Relaxed structures: Fd-3m Lu2Sn2O7(110) on Fm-3m PbSe(110)

1 cell of Lu2Sn2O7(110) on 3 of PbSe(110), with [1-10] along [1-1-2]; the film is strained by +3.9% and +3.9% in the plane and −2.5% along its normal. The learned potential PET-MAD placed the film on the substrate, for up to three pairs of terminations. DFT then relaxed up to 6 Å on each side of the interface, with the rest of the substrate held and the rest of the film rigid, and the same atoms of each slab alone.

The strained slab of Fd-3m Lu2Sn2O7(110) alone (20 Lu, 70 O and 20 Sn atoms), relaxed in r2SCAN+rVV10:
110
Lattice="4.3452 6.145 0 -8.6904 6.145 0 0 0 32" pbc="T T F"
O -4.889 7.429 7.134
O -2.825 10.361 7.142
Sn -4.755 9.526 7.272
O 1.877 2.964 7.44
O 3.62 5.455 7.425
Lu -7.076 6.566 7.434
O 0.003 1.545 8.57
Sn 0.643 3.474 8.941
O -3.968 4.369 8.877
Sn 2.722 6.454 8.919
O 0.932 5.481 8.985
O -6.198 5.944 9.14
Lu -3.925 6.646 9.055
O -1.913 7.527 9.121
O -4.162 9.104 9.093
Lu -1.763 9.718 9.053
O 1.596 7.705 10.035
O -0.849 4.052 10.186
Sn -2.871 3.59 10.451
O 3.618 5.669 10.545
Lu -0.58 6.642 10.484
O 1.684 2.873 10.564
Sn -4.963 9.671 10.791
O -2.879 5.597 10.968
Lu -6.997 6.523 10.972
O -0.423 9.067 10.981
O -2.956 10.245 11.049
O -4.828 7.589 11.053
O -1.997 2.981 12.35
O 0.512 5.783 12.427
Lu 0.338 3.502 12.463
O -5.704 5.583 12.527
Sn -3.796 6.569 12.494
Sn -1.659 9.606 12.499
O -5.749 10.274 12.503
O 0.426 1.218 12.567
Lu 2.669 6.502 12.567
O -1.991 7.568 12.557
O -2.91 5.567 14.005
O -4.763 7.554 14.006
O -0.412 9.07 14.004
O -2.918 10.197 14.007
Sn -2.752 3.489 14.238
Lu -7.101 6.559 14.235
Lu -0.581 6.56 14.236
Sn -4.926 9.634 14.236
O 1.76 2.922 14.469
O -0.745 4.053 14.466
O 3.609 5.569 14.467
O 1.756 7.557 14.468
O 0.173 1.412 16.005
Sn 0.506 3.488 16.002
O -3.523 4.057 16.001
O 0.836 5.567 16.001
O -5.99 5.776 16.002
Lu -3.843 6.563 15.999
Sn 2.679 6.56 16.002
O -1.688 7.349 16
O -4.157 9.066 16.002
Lu -1.668 9.632 16.001
O 1.76 2.925 17.533
O -0.746 4.052 17.537
O 3.607 5.567 17.535
O 1.754 7.555 17.535
Sn -2.753 3.489 17.765
Lu -7.099 6.56 17.766
Lu -0.583 6.559 17.764
Sn -4.925 9.634 17.767
O -2.909 5.569 17.997
O -4.762 7.557 17.998
O -0.413 9.067 17.998
O -2.918 10.197 17.996
O 0.444 1.226 19.473
Lu 0.435 3.512 19.542
O -5.685 5.562 19.485
Sn -3.801 6.562 19.517
Lu 2.63 6.616 19.537
O -1.992 7.56 19.482
Sn -1.655 9.597 19.512
O -5.764 10.226 19.518
O -2.014 2.97 19.648
O 0.509 5.789 19.599
O -2.885 5.572 21.042
O -4.82 7.575 20.966
O -0.414 9.067 21.037
O -2.948 10.222 20.963
Lu -7.002 6.485 21.058
Sn -4.959 9.656 21.24
O 1.698 2.884 21.508
O 3.651 5.64 21.507
Lu -0.615 6.588 21.515
Sn -2.853 3.56 21.561
O -0.836 4.055 21.833
O 1.699 7.64 21.833
O -6.183 5.917 22.916
O -1.893 7.49 22.945
O -4.151 9.088 22.944
Lu -3.904 6.619 23.006
Lu -1.741 9.678 23.009
Sn 0.634 3.49 23.12
O 0.912 5.508 23.094
Sn 2.723 6.44 23.12
O -3.888 4.289 23.183
O -0.049 1.578 23.497
O 1.864 2.978 24.63
O 3.606 5.45 24.633
Lu -7.07 6.558 24.635
Sn -4.757 9.52 24.768
O -4.883 7.441 24.95
O -2.839 10.327 24.95
